Computed properties of Rb2CdZrO4 (I-4)

This crystal was modelled from K2CdTiO4 (I-4; itself a constructed crystal) by replacing Ti by Zr, then replacing K by Rb.

Method
Structure relaxed by r2SCAN in our DFT code. Relaxed separately: the hybrid HSE06 (our DFT code) and PBEsol (our DFT code).

Computing times, on virtual CPUs of a shared AMD EPYC server
Method | k-points | One run
r2SCAN (our DFT code) | 6×6×6 | 57 s on 1 CPU
PBEsol (our DFT code) | 6×6×6 | 31 s on 1 CPU
LAK (VASP) | 6×6×6 | not given
HSE06 (our DFT code) | 6×6×6 | 76 s on 4 CPUs
DD-r2SCANH (VASP) | 3×3×3 | not given
One run is the wall time to compute the 8-atom cell from scratch, at fixed geometry with those k-points, plus any analysis of its bands, orbitals and charges, which differs between methods. One run of DD-r2SCANH (VASP) leaves out the run for its permittivity.

Structure
The crystal is tetragonal (I-4). Its primitive cell in extended XYZ format, in Å:
8
Lattice="-3.0977 3.0977 4.1628 3.0977 -3.0977 4.1628 3.0977 3.0977 -4.1628" pbc="T T T"
O 1.701 -0.903 5.185
O 2.194 1.397 -1.022
O 1.397 4.001 1.022
O 0.903 1.701 3.141
Rb 0 0 0
Rb 3.098 0 2.081
Zr 0 3.098 2.081
Cd 0 0 4.163

Rb has 4 O at 2.79 to 2.97 Å; Zr has 4 O at 1.97 Å; Cd has 4 O at 2.18 Å.

Properties
Band gap (eV): r2SCAN gives 3.23, HSE06 gives 4.19, PBEsol gives 2.69
Formation energy (eV/atom): r2SCAN gives −2.244, HSE06 gives −2.098, PBEsol gives −2.072
Volume per atom (Å³): r2SCAN gives 19.97, HSE06 gives 20.47, PBEsol gives 19.74
Mean static permittivity: PBEsol gives 9.9
Bulk modulus (GPa): PBEsol gives 40
Harmonic-mean electron mass (m_e): r2SCAN gives 0.539, PBEsol gives 0.524

In r2SCAN the gap is indirect; the valence edge is mainly O p. AK13 in the program VASP disagrees on the harmonic-mean electron mass, giving 1.084 m_e. The hybrid DD-r2SCANH in the program VASP disagrees on the band gap, giving 5.80 eV.

Stability
At 0 K, r2SCAN finds no imaginary vibration at the zone centre, though the machine-learned potential MACE-MPA-0 finds it unstable, with imaginary vibration in a supercell of 64 atoms (down to 31i cm⁻¹).